Relaxed structures from a DFT study of these cases:
- W in place of one Co atom 0.2 Å below the Al/Co-terminated CoAl(110) surface
- W in place of one Co atom 2.1 Å below the Al/Co-terminated CoAl(110) surface
- W in place of one Co atom 4.1 Å below the Al/Co-terminated CoAl(110) surface

They can include metastable forms, forms that only their symmetry keeps from distorting, and reference structures, such as a clean host or a free molecule. Many lattices were held, and may come from another functional. Learned potentials proposed many of the starting structures, and made any amorphous part.

A slab (36 Al, 35 Co and 1 W atoms), relaxed in rev-vdW-DF2 with the first 24 atoms held:
72
Lattice="8.509 0 0 -2.8363 8.0223 0 0 0 23.5" pbc="T T F"
Al 0 0 5.5
Co 6.145 0.669 5.5
Al 3.782 1.337 5.5
Co 1.418 2.006 5.5
Al -0.945 2.674 5.5
Co 5.2 3.343 5.5
Al 2.836 4.011 5.5
Co 0.473 4.68 5.5
Al -1.891 5.348 5.5
Co 4.255 6.017 5.5
Al 1.891 6.685 5.5
Co -0.473 7.354 5.5
Co 4.255 0 7.506
Al 1.891 0.669 7.506
Co -0.473 1.337 7.506
Al 5.673 2.006 7.506
Co 3.309 2.674 7.506
Al 0.945 3.343 7.506
Co -1.418 4.011 7.506
Al 4.727 4.68 7.506
Co 2.364 5.348 7.506
Al 0 6.017 7.506
Co -2.364 6.685 7.506
Al 3.782 7.354 7.506
Al 0 0 9.493
Co 6.143 0.666 9.516
Al 3.781 1.339 9.508
Co 1.421 2.006 9.516
Al -0.943 2.669 9.495
Co 5.199 3.343 9.515
Al 2.836 4.011 9.508
Co 0.474 4.68 9.515
Al -1.893 5.354 9.495
Co 4.251 6.017 9.516
Al 1.892 6.684 9.508
Co -0.47 7.356 9.516
Co 4.254 0 11.51
Al 1.891 0.668 11.54
Co -0.465 1.321 11.489
Al 5.666 2.008 11.533
Co 3.307 2.677 11.52
Al 0.952 3.349 11.536
Co -1.418 4.011 11.464
Al 4.72 4.673 11.537
Co 2.366 5.345 11.52
Al 0.007 6.015 11.532
Co 6.138 6.701 11.489
Al 3.782 7.354 11.54
Al -0.934 2.651 13.408
Al 6.608 5.372 13.41
Co 6.161 0.672 13.529
Al 3.789 1.336 13.515
Co 1.416 2 13.536
Co 4.256 6.022 13.536
Al 1.883 6.687 13.514
Co -0.489 7.351 13.528
Al 0 0 13.587
Co 5.243 3.358 13.571
Al 2.836 4.011 13.553
Co 0.431 4.665 13.568
Co -0.535 1.568 15.444
Co 3.324 2.601 15.444
Co 2.347 5.422 15.443
Co 6.204 6.458 15.444
Co 1.417 8.02 15.425
W 7.088 4.007 15.577
Al 1.833 0.638 15.663
Al 3.838 7.384 15.664
Al 5.577 1.887 15.811
Al 1.131 3.357 15.782
Al 4.539 4.667 15.784
Al 0.09 6.13 15.807

A slab (36 Al, 35 Co and 1 W atoms), relaxed in rev-vdW-DF2 with the first 24 atoms held:
72
Lattice="8.509 0 0 -2.8363 8.0223 0 0 0 23.5" pbc="T T F"
Al 0 0 5.5
Co 6.145 0.669 5.5
Al 3.782 1.337 5.5
Co 1.418 2.006 5.5
Al -0.945 2.674 5.5
Co 5.2 3.343 5.5
Al 2.836 4.011 5.5
Co 0.473 4.68 5.5
Al -1.891 5.348 5.5
Co 4.255 6.017 5.5
Al 1.891 6.685 5.5
Co -0.473 7.354 5.5
Co 4.255 0 7.506
Al 1.891 0.669 7.506
Co -0.473 1.337 7.506
Al 5.673 2.006 7.506
Co 3.309 2.674 7.506
Al 0.945 3.343 7.506
Co -1.418 4.011 7.506
Al 4.727 4.68 7.506
Co 2.364 5.348 7.506
Al 0 6.017 7.506
Co -2.364 6.685 7.506
Al 3.782 7.354 7.506
Co 6.145 0.667 9.52
Al 3.785 1.338 9.492
Co 1.418 2.006 9.506
Al 7.56 2.673 9.492
Co 5.2 3.344 9.52
Al 2.838 4.015 9.507
Co 0.473 4.68 9.51
Al 6.615 5.35 9.508
Co 4.255 6.017 9.523
Al 1.894 6.683 9.508
Co -0.473 7.354 9.51
Al 5.671 8.019 9.507
Co 4.246 0.014 11.495
Al 1.892 0.672 11.509
Co 8.028 1.35 11.49
Al 5.673 2.006 11.547
Co 3.317 2.661 11.49
Al 0.945 3.34 11.509
Co -1.409 3.998 11.495
Al 4.728 4.686 11.545
Co 2.368 5.35 11.528
Al 0 6.018 11.512
Co 6.141 6.684 11.528
Al 3.781 7.348 11.545
Al 0.046 0.112 13.488
Co 6.149 0.627 13.536
Al 3.793 1.344 13.537
Co 1.418 2.006 13.502
Al 7.552 2.667 13.537
Co 5.196 3.385 13.535
Al 2.791 3.9 13.488
Co 0.506 4.662 13.52
Al -1.764 5.299 13.494
Al 1.764 6.734 13.495
Co -0.506 7.371 13.521
W 4.255 6.017 13.966
Co 2.489 5.389 15.406
Co 6.02 6.645 15.406
Co 4.236 0.003 15.475
Co 8.029 1.329 15.47
Co 3.316 2.683 15.471
Co -1.4 4.009 15.475
Al 0 6.017 15.628
Al 1.888 0.689 15.653
Al 5.672 2.006 15.677
Al 0.948 3.323 15.653
Al 4.806 4.501 16.103
Al 3.704 7.533 16.102

A slab (36 Al, 35 Co and 1 W atoms), relaxed in rev-vdW-DF2 with the first 24 atoms held:
72
Lattice="8.509 0 0 -2.8363 8.0223 0 0 0 23.5" pbc="T T F"
Al 0 0 5.5
Co 6.145 0.669 5.5
Al 3.782 1.337 5.5
Co 1.418 2.006 5.5
Al -0.945 2.674 5.5
Co 5.2 3.343 5.5
Al 2.836 4.011 5.5
Co 0.473 4.68 5.5
Al -1.891 5.348 5.5
Co 4.255 6.017 5.5
Al 1.891 6.685 5.5
Co -0.473 7.354 5.5
Co 4.255 0 7.506
Al 1.891 0.669 7.506
Co -0.473 1.337 7.506
Al 5.673 2.006 7.506
Co 3.309 2.674 7.506
Al 0.945 3.343 7.506
Co -1.418 4.011 7.506
Al 4.727 4.68 7.506
Co 2.364 5.348 7.506
Al 0 6.017 7.506
Co -2.364 6.685 7.506
Al 3.782 7.354 7.506
Al 0 0 9.51
Co 6.15 0.67 9.523
Al 3.768 1.372 9.468
Co 1.403 2.017 9.516
Al 7.56 2.672 9.511
Co 5.203 3.361 9.514
Al 2.836 4.011 9.533
Co 0.469 4.661 9.514
Al -1.887 5.35 9.511
Co 4.27 6.005 9.515
Al 1.904 6.65 9.469
Co -0.477 7.353 9.523
Al 1.798 0.701 11.549
Co 8.028 1.351 11.541
Al 5.713 2.088 11.548
Co 3.307 2.671 11.548
Co -1.418 4.011 11.538
Co 2.365 5.352 11.549
Al -0.04 5.935 11.548
Co -2.355 6.671 11.541
Al 3.874 7.321 11.549
W 4.255 0 11.609
Al 0.954 3.346 11.558
Al 4.718 4.676 11.558
Co 6.134 0.663 13.532
Co -0.462 7.359 13.533
Al 0 0 13.583
Co 1.397 2.018 13.569
Al 7.554 2.669 13.583
Co 5.204 3.365 13.567
Al 2.836 4.011 13.584
Co 0.469 4.657 13.567
Al -1.882 5.353 13.583
Co 4.275 6.005 13.569
Al 3.757 1.403 13.706
Al 1.914 6.619 13.705
Co 8.036 1.331 15.503
Co -1.418 4.011 15.499
Co -2.363 6.692 15.503
Co 4.255 0 15.567
Co 3.291 2.721 15.562
Co 2.381 5.301 15.562
Al 1.892 0.666 15.709
Al 5.678 2.006 15.71
Al 0.923 3.337 15.727
Al 4.749 4.685 15.727
Al -0.005 6.017 15.71
Al 3.781 7.356 15.708
